Relaxed point defects in Hg3CdSe4 (Pmn21)

Each is one defect in a periodic cell, named by the atoms that it adds and removes. Nearby atoms may have rearranged, and its site needn't be the most stable one. Unless it was free, the lattice is the bulk crystal's, which may come from another functional.

Se in place of one Hg atom (Cd12Hg35Se49, charge +1, atomic moments summing to 0.7 μB), relaxed in r2SCAN+rVV10:
96
Lattice="8.6683 7.5079 -7.0987 -8.6683 7.5079 -7.0987 0 15.0158 7.0987" pbc="T T T"
Cd -0.025 13.802 -10.622
Cd 0.048 21.295 -10.624
Se -2.189 12.552 -9.798
Se 2.164 12.588 -9.755
Se -0.093 16.31 -9.778
Se 0.048 23.795 -9.785
Hg -2.128 12.472 -7.169
Cd 4.292 16.292 -7.21
Hg 2.167 20.039 -7.225
Hg 0.02 8.703 -7.144
Cd 4.336 8.765 -7.099
Hg 2.186 12.466 -7.088
Hg 6.466 12.484 -7.135
Hg -6.467 12.765 -7.052
Cd -4.327 16.266 -7.084
Hg 0.035 16.257 -7.056
Hg -2.177 20.034 -7.08
Hg -0.037 23.75 -7.127
Cd -4.34 8.735 -7.037
Se 4.337 13.816 -6.272
Se -2.154 9.99 -6.247
Se 2.173 9.985 -6.198
Se 6.519 9.998 -6.232
Se -6.504 10.059 -6.166
Se -4.241 13.788 -6.171
Se 0.01 13.751 -6.214
Se -2.161 17.518 -6.239
Se 2.194 17.544 -6.246
Se 0.021 21.259 -6.212
Se -2.178 25.026 -6.207
Se 2.165 24.993 -6.22
Se 0.022 28.726 -6.167
Se -6.449 9.471 -3.746
Hg -4.291 6.214 -3.58
Hg 4.292 6.305 -3.591
Hg 6.403 10.19 -3.594
Hg -1.922 10.266 -3.641
Cd 0.015 13.828 -3.563
Hg 4.334 13.882 -3.612
Hg -6.459 17.599 -3.564
Hg -2.114 17.565 -3.572
Hg 2.239 17.596 -3.579
Hg 6.554 17.563 -3.581
Cd 0.018 21.294 -3.56
Hg 4.347 21.342 -3.604
Hg -4.309 21.365 -3.562
Hg 2.218 25.109 -3.567
Cd 0.04 6.292 -3.55
Hg 2.206 10.057 -3.524
Hg -4.433 13.826 -3.496
Hg -2.121 25.052 -3.546
Se -4.161 8.802 -2.783
Se -6.51 12.396 -2.754
Se -2.111 5.033 -2.678
Se 0.022 8.775 -2.662
Se 2.181 12.574 -2.702
Se 6.498 12.626 -2.657
Se 0.058 16.314 -2.691
Se -6.485 20.09 -2.677
Se -2.151 20.069 -2.676
Se 2.187 20.082 -2.675
Se 6.517 20.07 -2.688
Se 0.05 23.792 -2.689
Se 2.168 5.035 -2.603
Se 4.363 8.783 -2.632
Se -2.16 12.644 -2.639
Se -4.304 16.323 -2.646
Se 4.374 16.336 -2.639
Se -4.301 23.834 -2.58
Se 4.365 23.824 -2.645
Hg -0.033 1.126 -0.02
Hg -0.013 8.76 0.002
Hg -2.137 12.492 0.039
Hg 2.167 12.494 -0.045
Hg -0.022 16.232 -0.041
Cd -4.325 16.274 0.005
Cd 4.33 16.276 0.008
Hg -6.483 19.956 -0.036
Hg -2.147 20.006 -0.02
Hg 2.17 19.991 -0.023
Hg 6.492 20.01 -0.031
Se -2.208 9.979 0.847
Se -4.338 13.77 0.841
Se -0.05 6.259 0.923
Se 2.175 10 0.869
Se 0.021 13.761 0.919
Se 4.319 13.788 0.884
Se -2.163 17.513 0.889
Se 2.16 17.506 0.886
Se -4.333 21.262 0.874
Se 0.015 21.257 0.917
Se 4.332 21.29 0.867
Hg -2.116 17.537 3.548
Hg 2.252 17.578 3.52
Cd 0.011 13.82 3.57
Se 0.068 16.312 4.453

Se in place of one Hg atom (Cd6Hg17Se25, charge +2), relaxed in HSE06:
48
Lattice="0 7.5079 -7.0987 8.6683 0 -7.0987 -8.6683 -7.5079 -7.0987" pbc="T T T"
Cd 0.045 -1.257 -17.704
Se 2.284 2.463 -17.669
Se -0.017 1.293 -16.959
Se -2.171 -2.461 -16.922
Hg -2.294 -2.599 -14.316
Hg 0.055 1.168 -14.288
Cd 4.297 1.261 -14.289
Hg -0.275 -6.528 -14.235
Hg 2.178 -2.287 -14.098
Cd -4.335 1.185 -14.082
Hg 6.487 4.909 -14.138
Se -0.105 -1.316 -13.361
Se -2.134 2.435 -13.382
Se -2.217 -5.04 -13.29
Se -4.39 -1.322 -13.318
Se 2.158 2.449 -13.344
Se 2.165 -5.048 -12.949
Hg -1.908 2.699 -10.783
Hg -6.439 -5.027 -10.658
Hg -2.347 -4.875 -10.652
Hg -4.4 -1.452 -10.705
Cd -0.011 -1.239 -10.74
Hg 4.475 -1.122 -10.703
Hg 6.498 2.533 -10.663
Hg 2.148 2.551 -10.651
Hg 4.332 6.276 -10.738
Se 2.229 -2.418 -9.87
Se -4.322 1.289 -9.94
Se 0.007 1.213 -9.77
Se 4.318 1.313 -9.753
Se 2.165 5.039 -9.792
Se -2.156 -2.427 -9.739
Se -2.13 5.066 -9.725
Se -4.345 -6.279 -9.648
Se -6.525 -2.543 -9.647
Hg 2.164 -2.591 -7.188
Hg 2.153 4.861 -7.173
Hg -2.083 -2.564 -7.078
Hg -0.028 1.162 -7.107
Cd 4.3 1.204 -7.107
Se 4.314 -1.299 -6.271
Se -4.248 -1.235 -6.257
Se 0.052 -1.313 -6.189
Se -2.194 2.407 -6.24
Se 2.141 2.419 -6.188
Se 0.025 6.127 -6.149
Cd 0.026 -1.177 -3.532
Se 0.006 1.306 -2.621

Se in place of one Hg atom (Cd6Hg17Se25, charge +1, atomic moments summing to 0.7 μB), loosely relaxed in HSE06:
48
Lattice="0 7.5079 -7.0987 8.6683 0 -7.0987 -8.6683 -7.5079 -7.0987" pbc="T T T"
Se 2.26 2.046 -17.901
Cd -0.011 -1.256 -17.697
Se -2.196 -2.485 -16.886
Se -0.028 1.273 -16.886
Hg -2.229 -2.582 -14.256
Cd 4.275 1.25 -14.255
Hg -0.102 -6.448 -14.201
Cd -4.334 1.151 -14.182
Hg 0.042 1.186 -14.19
Hg 6.496 4.939 -14.188
Hg 2.192 -2.373 -14.112
Se -2.174 2.441 -13.36
Se -2.173 -5.057 -13.302
Se -4.373 -1.326 -13.307
Se -0.061 -1.306 -13.306
Se 2.16 2.497 -13.336
Hg -6.46 -4.954 -10.65
Hg -2.249 -4.891 -10.663
Hg -4.329 -1.359 -10.67
Cd 0.038 -1.203 -10.658
Hg 6.516 2.516 -10.684
Hg 2.197 2.555 -10.671
Hg -1.985 2.729 -10.744
Hg 4.323 6.289 -10.718
Hg 4.244 -1.162 -10.616
Se 2.149 -2.531 -9.854
Se -4.213 1.239 -9.865
Se 0.007 1.281 -9.78
Se -2.183 5.119 -9.752
Se 2.15 5.055 -9.782
Se -4.333 -6.249 -9.726
Se -6.511 -2.479 -9.68
Se -2.125 -2.451 -9.731
Se 4.334 1.315 -9.727
Hg 2.147 -2.518 -7.244
Hg 2.156 4.88 -7.158
Hg -2.146 -2.553 -7.075
Hg -0.038 1.166 -7.125
Cd 4.316 1.21 -7.076
Se 4.313 -1.299 -6.255
Se 0.018 -1.304 -6.187
Se -4.287 -1.23 -6.2
Se -2.2 2.436 -6.244
Se 2.141 2.425 -6.19
Se -6.5 -5.057 -6.123
Se 0.019 6.149 -6.148
Cd 0.007 -1.174 -3.539
Se 0.018 1.308 -2.627

Se in place of one Hg atom (Cd6Hg17Se25), relaxed in HSE06:
48
Lattice="0 7.5079 -7.0987 8.6683 0 -7.0987 -8.6683 -7.5079 -7.0987" pbc="T T T"
Se 2.934 2.927 -18.082
Cd -0.077 -1.078 -17.678
Se -2.184 -2.445 -16.857
Se 0.167 1.372 -16.859
Hg -0.303 1.067 -14.354
Hg -2.189 -2.586 -14.204
Hg 2.21 -2.48 -14.223
Cd -4.36 1.244 -14.206
Cd 4.241 1.265 -14.244
Hg 6.487 4.981 -14.225
Hg -0.171 -6.371 -14.14
Se -4.36 -1.267 -13.351
Se 2.037 2.366 -13.357
Se -0.022 -1.341 -13.284
Se -2.251 -5.05 -13.243
Se -2.23 2.478 -13.247
Hg 2.28 2.591 -10.752
Hg -6.473 -4.906 -10.659
Hg -4.364 -1.305 -10.715
Hg 4.405 -1.052 -10.68
Hg 6.617 2.577 -10.688
Hg 4.327 6.321 -10.687
Cd -0.038 -1.28 -10.649
Hg -1.93 2.528 -10.573
Hg -2.049 -5.096 -10.542
Se -4.347 -6.209 -9.752
Se -2.196 -2.493 -9.761
Se -6.563 -2.415 -9.768
Se 2.251 -2.392 -9.806
Se 0.165 1.206 -9.751
Se -4.186 1.282 -9.821
Se -2.155 5.056 -9.782
Se 2.153 5.052 -9.778
Se 4.41 1.387 -9.723
Hg 2.145 -2.686 -7.122
Hg -2.16 -2.555 -7.108
Hg -0.063 1.166 -7.103
Cd 4.275 1.203 -7.079
Hg 2.146 4.941 -7.13
Se -6.544 -5.02 -6.24
Se 0.021 -1.319 -6.201
Se 4.284 -1.308 -6.245
Se -4.313 -1.229 -6.234
Se -2.216 2.461 -6.245
Se 2.119 2.459 -6.202
Se -0.012 6.185 -6.144
Cd 0.005 -1.181 -3.548
Se 0.043 1.296 -2.612

One Hg vacancy (Cd6Hg17Se24, charge -2), relaxed in r2SCAN+rVV10:
47
Lattice="0 7.5079 -7.0987 8.6683 0 -7.0987 -8.6683 -7.5079 -7.0987" pbc="T T T"
Hg 2.22 2.527 -17.977
Cd 0.004 -1.199 -17.834
Se -2.154 -2.462 -16.884
Se 0.001 1.317 -16.908
Hg -0.04 1.097 -14.297
Hg -2.221 -2.759 -14.191
Hg 2.148 -2.75 -14.198
Cd 4.288 1.207 -14.193
Cd -4.433 1.296 -14.158
Hg 6.659 5.023 -14.055
Se -1.917 -5.231 -13.442
Se -4.321 -1.272 -13.387
Se -0.021 -1.352 -13.311
Se -2.182 2.448 -13.319
Se 2.118 2.44 -13.308
Hg -2.207 -4.963 -10.871
Hg -4.33 -1.197 -10.736
Cd 0.011 -1.214 -10.67
Hg -2.145 2.608 -10.653
Hg -6.648 -5.03 -10.64
Hg 4.362 -1.158 -10.622
Hg 6.749 2.477 -10.639
Hg 2.257 2.623 -10.642
Hg 4.34 6.35 -10.642
Se -2.159 -2.473 -9.784
Se 2.166 -2.491 -9.797
Se -6.507 -2.447 -9.783
Se 0.032 1.289 -9.799
Se -4.339 -6.158 -9.737
Se -4.33 1.306 -9.747
Se 4.39 1.341 -9.73
Se -2.14 5.079 -9.703
Se 2.14 5.093 -9.714
Hg 2.172 -2.559 -7.132
Hg -2.198 -2.54 -7.119
Hg -0.002 1.182 -7.135
Cd 4.426 1.29 -7.041
Hg 1.982 5.041 -6.975
Se -6.754 -5.233 -6.346
Se -0.016 6.54 -6.265
Se -4.391 -1.296 -6.211
Se 4.326 -1.265 -6.227
Se -2.192 2.449 -6.216
Se 2.18 2.471 -6.226
Se -0.009 -1.301 -6.149
Cd 0.004 -1.061 -3.479
Se 0.032 1.287 -2.31

One Hg vacancy (Cd6Hg17Se24), relaxed in r2SCAN+rVV10:
47
Lattice="0 7.5079 -7.0987 8.6683 0 -7.0987 -8.6683 -7.5079 -7.0987" pbc="T T T"
Cd 0.217 -1.242 -17.673
Se -2.084 -2.368 -16.885
Se 0.925 1.258 -16.882
Se 3.327 1.316 -16.828
Hg 0.278 1.071 -14.276
Hg 0.326 -6.3 -14.227
Hg 2.149 -2.818 -14.154
Hg -2.229 -2.529 -14.217
Cd 4.01 1.181 -14.199
Hg 6.523 4.885 -14.234
Cd -4.461 1.282 -14.123
Se -2.06 2.385 -13.579
Se -2.1 -5.078 -13.377
Se 0.014 -1.36 -13.309
Se -4.346 -1.244 -13.247
Se 2.106 2.641 -13.129
Hg -1.658 2.842 -11.058
Hg -2.608 -4.497 -10.909
Hg 4.367 6.273 -10.76
Hg -6.441 -5.202 -10.707
Cd 0.161 -1.237 -10.663
Hg 4.078 -1.191 -10.671
Hg 6.506 2.657 -10.746
Hg -4.511 -1.072 -10.542
Hg 2.239 2.568 -10.458
Se 2.139 -2.755 -9.923
Se -2.2 -2.221 -9.756
Se -2.238 5.043 -9.813
Se -4.197 -6.253 -9.703
Se -6.459 -2.712 -9.721
Se -0.016 1.257 -9.741
Se 4.42 1.277 -9.728
Se 2.19 5.118 -9.685
Hg 2.136 -2.475 -7.357
Hg -2.193 -2.509 -7.071
Cd 4.348 1.213 -7.075
Hg -0.117 1.176 -7.047
Hg 2.134 5.001 -7.004
Se 4.324 -1.305 -6.287
Se -2.355 2.377 -6.3
Se 2.134 2.423 -6.26
Se -4.404 -1.301 -6.242
Se 0.012 -1.315 -6.155
Se -0.06 6.226 -6.136
Se -6.471 -5.097 -5.82
Cd -0.013 -1.225 -3.494
Se -0.054 1.278 -2.658

One Hg vacancy (Cd6Hg17Se24, charge +2), loosely relaxed in r2SCAN+rVV10:
47
Lattice="0 7.5079 -7.0987 8.6683 0 -7.0987 -8.6683 -7.5079 -7.0987" pbc="T T T"
Se 2.438 1.318 -17.833
Cd -0.03 -1.369 -17.631
Se 0.176 1.26 -17.086
Se -2.288 -2.43 -16.857
Hg 0.289 1.225 -14.359
Hg -2.037 -2.831 -14.289
Hg 6.532 4.877 -14.253
Hg 0.343 -6.526 -14.085
Cd -4.36 1.257 -14.071
Hg 2.256 -1.876 -14.028
Se -4.23 -1.327 -13.487
Se -2.024 2.414 -13.484
Cd 4.423 1.194 -13.438
Se 2.275 2.61 -13.362
Se -2.001 -5.221 -13.278
Se -0.11 -1.221 -13.294
Se 2.237 -5.067 -12.818
Hg -4.996 -1.578 -11.077
Hg -1.608 2.917 -10.965
Hg -2.448 -4.437 -10.84
Hg -6.33 -5.217 -10.658
Hg 2.215 2.549 -10.686
Hg 4.211 6.392 -10.717
Cd 0.098 -1.224 -10.618
Hg 6.671 2.589 -10.567
Hg 3.969 -1.163 -10.479
Se 2.053 -2.77 -9.88
Se -2.361 -2.055 -9.875
Se -2.285 5.094 -9.769
Se 2.119 5.064 -9.789
Se 0.047 1.284 -9.744
Se 4.409 1.332 -9.749
Se -4.098 -6.192 -9.624
Se -6.635 -2.691 -9.5
Hg -1.959 -2.642 -7.385
Hg 2.198 -2.252 -7.352
Hg 2.17 4.893 -7.168
Hg 0.097 1.074 -7.088
Cd 4.408 1.207 -7.094
Se 4.387 -1.292 -6.234
Se 2.248 2.418 -6.182
Se -4.087 -1.38 -6.064
Se 0.007 -1.367 -6.113
Se -1.991 2.451 -6.137
Se 0.039 6.057 -6.085
Cd -0.073 -1.177 -3.45
Se 0.109 1.28 -2.506

One Hg vacancy (Cd6Hg17Se24, charge +1, atomic moments summing to 0.6 μB), relaxed in r2SCAN+rVV10:
47
Lattice="0 7.5079 -7.0987 8.6683 0 -7.0987 -8.6683 -7.5079 -7.0987" pbc="T T T"
Hg 2.187 2.636 -17.964
Cd 0.04 -1.221 -17.872
Se 0.031 1.276 -16.97
Se -2.109 -2.367 -16.799
Hg -0.025 1.213 -14.363
Cd 4.249 1.199 -14.222
Hg 6.577 4.87 -14.191
Hg 2.188 -2.785 -14.122
Hg -2.071 -2.248 -14.102
Cd -4.394 1.292 -14.072
Se -0.773 -6.54 -13.756
Se -2.429 -4.769 -13.257
Se -4.355 -1.235 -13.277
Se 0.163 -1.213 -13.265
Se -2.15 2.431 -13.284
Se 2.126 2.406 -13.259
Hg 4.494 6.42 -10.856
Hg -5.931 -4.606 -10.783
Hg 4.291 -1.204 -10.848
Hg 6.051 2.897 -10.825
Hg -2.13 -4.912 -10.598
Cd 0.023 -1.152 -10.624
Hg -4.3 -1.073 -10.619
Hg 2.19 2.539 -10.595
Hg -2.162 2.587 -10.625
Se -2.15 -2.388 -9.77
Se 2.177 -2.438 -9.795
Se 4.36 1.233 -9.752
Se 2.347 5.089 -9.81
Se -4.287 -6.253 -9.65
Se -6.49 -2.351 -9.697
Se -0.004 1.326 -9.693
Se -4.377 1.403 -9.75
Se -2.224 5.113 -9.749
Hg 2.198 -2.684 -7.165
Hg 2.292 4.889 -7.175
Hg -2.161 -2.613 -7.136
Cd 4.347 1.186 -7.12
Hg 0.036 1.14 -7.045
Se -6.741 -5.252 -6.339
Se -4.346 -1.314 -6.343
Se 4.37 -1.323 -6.34
Se 0.108 6.022 -6.272
Se 0.043 -1.367 -6.23
Se -2.204 2.356 -6.229
Se 2.195 2.414 -6.188
Cd 0.051 -1.837 -3.685

One Hg vacancy (Cd6Hg17Se24, charge +2), relaxed in HSE06:
47
Lattice="0 7.5079 -7.0987 8.6683 0 -7.0987 -8.6683 -7.5079 -7.0987" pbc="T T T"
Se 2.436 1.322 -17.83
Cd -0.037 -1.382 -17.653
Se 0.199 1.228 -17.08
Se -2.278 -2.456 -16.862
Hg 0.279 1.248 -14.351
Hg -2.036 -2.802 -14.295
Hg 6.537 4.903 -14.241
Hg 0.307 -6.511 -14.083
Cd -4.338 1.24 -14.078
Hg 2.259 -1.877 -14.033
Se -4.239 -1.334 -13.46
Cd 4.444 1.216 -13.461
Se -2.022 2.432 -13.468
Se -2.017 -5.181 -13.285
Se -0.094 -1.208 -13.315
Se 2.279 2.598 -13.35
Hg -4.976 -1.584 -11.065
Hg -1.623 2.893 -10.94
Hg -2.448 -4.467 -10.835
Hg -6.366 -5.214 -10.652
Hg 2.21 2.54 -10.683
Hg 4.218 6.373 -10.708
Cd 0.079 -1.223 -10.634
Hg 6.659 2.571 -10.572
Hg 3.996 -1.18 -10.479
Se -2.35 -2.104 -9.858
Se 2.055 -2.718 -9.848
Se 4.399 1.316 -9.765
Se -2.269 5.079 -9.759
Se 2.125 5.052 -9.792
Se 0.049 1.281 -9.747
Se -4.137 -6.198 -9.641
Se -6.632 -2.672 -9.513
Hg -1.971 -2.629 -7.354
Hg 2.212 -2.267 -7.32
Hg 2.184 4.896 -7.176
Hg 0.102 1.105 -7.087
Cd 4.411 1.217 -7.11
Se 4.393 -1.278 -6.23
Se 2.252 2.426 -6.179
Se -4.103 -1.349 -6.072
Se 0.014 -1.339 -6.139
Se -1.984 2.473 -6.134
Se 0.052 6.071 -6.108
Se -6.438 -5.125 -5.726
Cd -0.072 -1.189 -3.468
Se 0.093 1.265 -2.508

One Hg vacancy (Cd6Hg17Se24, charge +1, atomic moments summing to 0.6 μB), loosely relaxed in HSE06:
47
Lattice="0 7.5079 -7.0987 8.6683 0 -7.0987 -8.6683 -7.5079 -7.0987" pbc="T T T"
Cd -0.04 -1.16 -17.727
Se 2.273 1.843 -17.188
Se -2.213 -2.444 -16.958
Se -0.179 1.27 -16.813
Hg -0.478 -6.638 -14.391
Hg -2.255 -2.544 -14.356
Cd -3.856 0.971 -14.346
Hg 2.17 -1.822 -14.236
Hg -0.082 1.239 -14.16
Cd 4.394 1.19 -14.162
Hg 6.49 4.955 -14.189
Se -2.222 -5.009 -13.366
Se -4.412 -1.33 -13.358
Se 2.178 2.44 -13.443
Se -0.129 -1.286 -13.265
Se -2.186 2.544 -13.202
Hg 2.189 2.582 -10.844
Hg 4.301 6.338 -10.79
Hg -2.195 -4.884 -10.729
Hg -4.288 -1.216 -10.735
Hg 6.495 2.542 -10.693
Cd 0.137 -1.202 -10.598
Hg -6.473 -4.822 -10.486
Hg 4.153 -1.092 -10.494
Hg -2.002 2.713 -10.502
Se 2.183 -2.663 -9.936
Se 2.15 5.062 -9.854
Se -4.337 -6.206 -9.766
Se -2.119 -2.433 -9.833
Se 0.105 1.295 -9.757
Se -6.503 -2.316 -9.722
Se -4.028 1.189 -9.695
Se 4.31 1.39 -9.724
Hg 2.136 -2.557 -7.349
Hg 2.12 4.794 -7.274
Hg -2.152 -2.576 -7.24
Hg 0.021 1.148 -7.104
Cd 4.24 1.243 -7.073
Se 0.015 -1.345 -6.255
Se 4.28 -1.285 -6.311
Se -2.126 2.471 -6.228
Se 0.045 6.154 -6.163
Se -4.24 -1.281 -6.12
Se 2.131 2.466 -6.078
Cd -0.005 -1.197 -3.619
Se 0.008 1.305 -2.701
Se -2.183 -2.324 -2.641

One Hg vacancy (Cd6Hg17Se24), relaxed in HSE06:
47
Lattice="0 7.5079 -7.0987 8.6683 0 -7.0987 -8.6683 -7.5079 -7.0987" pbc="T T T"
Cd 0.2 -1.264 -17.691
Se -2.098 -2.391 -16.884
Se 0.945 1.206 -16.852
Se 3.322 1.271 -16.809
Hg 0.278 1.083 -14.254
Hg 0.313 -6.288 -14.226
Hg 2.156 -2.788 -14.168
Hg -2.229 -2.524 -14.216
Cd 4.038 1.204 -14.18
Hg 6.52 4.905 -14.244
Cd -4.435 1.277 -14.142
Se -2.056 2.412 -13.561
Se -2.114 -5.052 -13.368
Se 0.015 -1.352 -13.323
Se -4.34 -1.242 -13.243
Se 2.112 2.644 -13.14
Hg -1.658 2.826 -11.041
Hg -2.619 -4.515 -10.896
Hg 4.359 6.257 -10.755
Hg -6.466 -5.2 -10.708
Cd 0.142 -1.241 -10.677
Hg 4.087 -1.208 -10.673
Hg 6.499 2.639 -10.728
Hg -4.514 -1.107 -10.537
Hg 2.229 2.564 -10.469
Se 2.134 -2.714 -9.892
Se -2.21 -2.244 -9.756
Se -2.228 5.036 -9.816
Se -4.227 -6.257 -9.727
Se -6.473 -2.716 -9.728
Se -0.01 1.254 -9.743
Se 4.402 1.269 -9.742
Se 2.192 5.101 -9.684
Hg 2.143 -2.462 -7.333
Hg -2.196 -2.493 -7.067
Hg -0.103 1.189 -7.051
Cd 4.354 1.223 -7.088
Hg 2.146 5.012 -6.997
Se 4.33 -1.293 -6.28
Se -2.323 2.405 -6.285
Se 2.139 2.435 -6.256
Se -4.399 -1.289 -6.239
Se 0.007 -1.298 -6.168
Se -0.053 6.23 -6.158
Se -6.459 -5.086 -5.878
Cd -0.008 -1.234 -3.503
Se -0.051 1.265 -2.654

One Hg vacancy (Cd6Hg17Se24, charge -2), relaxed in HSE06:
47
Lattice="0 7.5079 -7.0987 8.6683 0 -7.0987 -8.6683 -7.5079 -7.0987" pbc="T T T"
Cd 0.012 -1.13 -17.691
Se 0.238 1.371 -16.945
Se -2.153 -2.453 -16.842
Hg -0.099 1.143 -14.386
Cd 4.288 1.215 -14.324
Hg 6.493 5.005 -14.265
Hg 0.151 -6.199 -14.181
Hg 2.158 -2.751 -14.194
Cd -4.438 1.272 -14.162
Hg -2.17 -2.527 -14.132
Se -2.166 -5.062 -13.319
Se -4.349 -1.261 -13.28
Se 0.023 -1.289 -13.298
Se -2.184 2.439 -13.32
Se 2.122 2.45 -13.345
Hg -6.447 -4.902 -10.67
Hg 2.209 2.559 -10.729
Hg 6.548 2.555 -10.69
Hg 4.351 6.339 -10.665
Hg -1.983 -5.06 -10.613
Cd 0.09 -1.261 -10.612
Hg 4.184 -1.233 -10.644
Hg -4.25 -1.034 -10.558
Hg -2.266 2.424 -10.599
Se 2.161 -2.677 -9.901
Se -2.16 -2.477 -9.781
Se 0.009 1.269 -9.789
Se 4.352 1.286 -9.756
Se -4.537 1.426 -9.832
Se -2.188 5.035 -9.814
Se -4.297 -6.188 -9.734
Se -6.483 -2.438 -9.742
Se 2.171 5.048 -9.744
Hg 2.123 -2.589 -7.32
Hg -2.238 -2.561 -7.113
Hg -0.048 1.153 -7.136
Cd 4.337 1.204 -7.096
Hg 2.145 4.986 -7.059
Se -2.205 2.47 -6.252
Se -4.373 -1.252 -6.247
Se -0.002 -1.325 -6.21
Se 4.279 -1.303 -6.233
Se 2.15 2.446 -6.233
Se -0.03 6.246 -6.18
Se -6.488 -5.062 -5.936
Cd -0.002 -1.231 -3.549
Se 0.038 1.284 -2.665

One Cd vacancy (Cd5Hg18Se24, charge -2), relaxed in r2SCAN+rVV10:
47
Lattice="0 7.5079 -7.0987 8.6683 0 -7.0987 -8.6683 -7.5079 -7.0987" pbc="T T T"
Cd 0.014 -1.176 -17.758
Hg 2.263 2.726 -17.672
Se -2.148 -2.455 -16.858
Se 0.03 1.302 -16.859
Hg -0.034 -6.286 -14.165
Hg 1.988 -2.468 -14.181
Hg -2.01 -2.431 -14.171
Hg -0.04 0.986 -14.2
Cd 4.277 1.189 -14.188
Hg 6.446 4.951 -14.233
Cd -4.342 1.224 -14.138
Se -2.213 -5.018 -13.302
Se -4.334 -1.295 -13.31
Se -2.158 2.471 -13.315
Se 2.123 2.462 -13.326
Se -0.004 -1.302 -12.936
Hg 6.507 2.528 -10.67
Hg 4.359 6.336 -10.701
Hg -6.439 -4.933 -10.647
Hg -2.12 -4.788 -10.597
Hg -4.163 -1.274 -10.596
Hg 4.202 -1.31 -10.63
Hg -1.981 2.479 -10.606
Hg 2.048 2.503 -10.625
Se -1.874 -2.294 -9.869
Se 1.873 -2.286 -9.912
Se 0.031 0.981 -9.906
Se -6.488 -2.422 -9.766
Se -4.313 1.298 -9.753
Se 4.323 1.273 -9.768
Se -2.176 5.043 -9.799
Se 2.165 5.053 -9.783
Se -4.284 -6.2 -9.716
Hg -2.215 -2.574 -7.289
Hg 2.089 -2.616 -7.334
Hg -0.043 1.146 -7.305
Cd 4.319 1.219 -7.117
Hg 2.181 4.926 -7.118
Se 4.257 -1.298 -6.256
Se -6.51 -5.034 -6.191
Se -4.357 -1.318 -6.237
Se -0.028 -1.312 -6.205
Se -2.18 2.434 -6.24
Se 2.122 2.419 -6.217
Se -0.018 6.192 -6.211
Cd 0 -1.205 -3.581
Se 0.024 1.283 -2.653

One Cd vacancy (Cd5Hg18Se24), relaxed in r2SCAN+rVV10:
47
Lattice="0 7.5079 -7.0987 8.6683 0 -7.0987 -8.6683 -7.5079 -7.0987" pbc="T T T"
Hg 2.114 1.856 -17.946
Cd -0.021 -1.222 -17.753
Se -2.18 -2.508 -16.931
Se -0.115 1.263 -16.779
Hg -2.036 -2.494 -14.28
Hg 0 -6.343 -14.186
Hg 1.946 -2.335 -14.237
Cd -4.34 1.139 -14.184
Hg 0.241 0.868 -14.141
Cd 4.356 1.195 -14.123
Hg 6.378 4.826 -14.078
Se -2.103 2.4 -13.489
Se -4.356 -1.365 -13.369
Se 2.193 2.534 -13.367
Se -2.127 -5.032 -13.299
Se -0.089 -1.38 -12.926
Hg -2.639 2.881 -11.046
Hg 6.752 2.556 -10.886
Hg -2.286 -4.747 -10.655
Hg -4.175 -1.346 -10.709
Hg 2.282 2.33 -10.653
Hg 4.249 6.188 -10.731
Hg -6.372 -5.004 -10.569
Hg 4.257 -1.076 -10.502
Se -1.905 -2.311 -9.866
Se 1.715 -1.705 -9.853
Se -6.491 -2.453 -9.779
Se 0.565 0.396 -9.784
Se 2.083 4.87 -9.809
Se -4.25 -6.342 -9.746
Se -4.268 1.241 -9.724
Se 4.595 1.421 -9.713
Se -2.261 5.055 -9.695
Hg -2.493 -2.606 -7.366
Hg 1.939 -2.477 -7.261
Hg 0.364 0.878 -7.116
Cd 4.402 1.222 -7.067
Hg 2.102 4.944 -7.149
Se -1.97 2.288 -6.407
Se -6.472 -5.016 -6.271
Se 4.218 -1.322 -6.289
Se 2.237 2.453 -6.159
Se -0.069 6.16 -6.208
Se -0.246 -1.469 -6.122
Se -4.441 -1.305 -6.132
Cd -0.025 -1.264 -3.517
Se 0.087 1.227 -2.655

One Cd vacancy (Cd5Hg18Se24, charge +2), relaxed in r2SCAN+rVV10:
47
Lattice="0 7.5079 -7.0987 8.6683 0 -7.0987 -8.6683 -7.5079 -7.0987" pbc="T T T"
Hg 2.015 2.006 -17.899
Cd 0.007 -1.182 -17.683
Se -2.187 -2.412 -16.812
Se -0.202 1.3 -16.781
Hg 0.035 -6.353 -14.308
Hg -2.705 -2.827 -14.261
Hg 0.18 0.888 -14.213
Cd -4.329 1.243 -14.198
Cd 4.315 1.228 -14.231
Hg 2.06 -2.387 -14.085
Hg 6.475 4.91 -14.06
Se 2.129 2.621 -13.583
Se -2.086 2.454 -13.502
Se -4.498 -1.234 -13.277
Se -2.126 -5.115 -13.23
Se -0.06 -1.307 -12.784
Hg 2.793 2.365 -11.145
Hg -2.62 2.846 -11.045
Se 1 -0.443 -10.836
Hg 4.214 6.188 -10.711
Hg -2.439 -4.692 -10.577
Hg -4.211 -1.313 -10.609
Hg 6.584 2.623 -10.602
Hg -6.425 -4.888 -10.452
Hg 4.633 -1.242 -10.531
Se 2.158 -2.327 -10.021
Se -1.901 -2.274 -9.895
Se 2.146 4.765 -9.867
Se -4.332 -6.333 -9.75
Se -4.336 1.304 -9.783
Se -6.506 -2.375 -9.641
Se 4.463 1.248 -9.587
Se -1.974 4.931 -9.648
Hg -2.577 -2.61 -7.433
Hg 1.959 -2.21 -7.333
Hg 2.014 5.069 -7.277
Cd 4.285 1.228 -6.895
Hg 0.161 1.14 -6.4
Se -6.519 -5.002 -6.265
Se -0.255 -1.39 -6.259
Se 4.237 -1.328 -6.281
Se -2.179 2.413 -6.174
Se -4.377 -1.22 -6.118
Se 2.216 2.628 -6.089
Se -0.058 6.238 -6.128
Cd 0.128 -1.314 -3.632
Se 0.037 1.201 -2.736
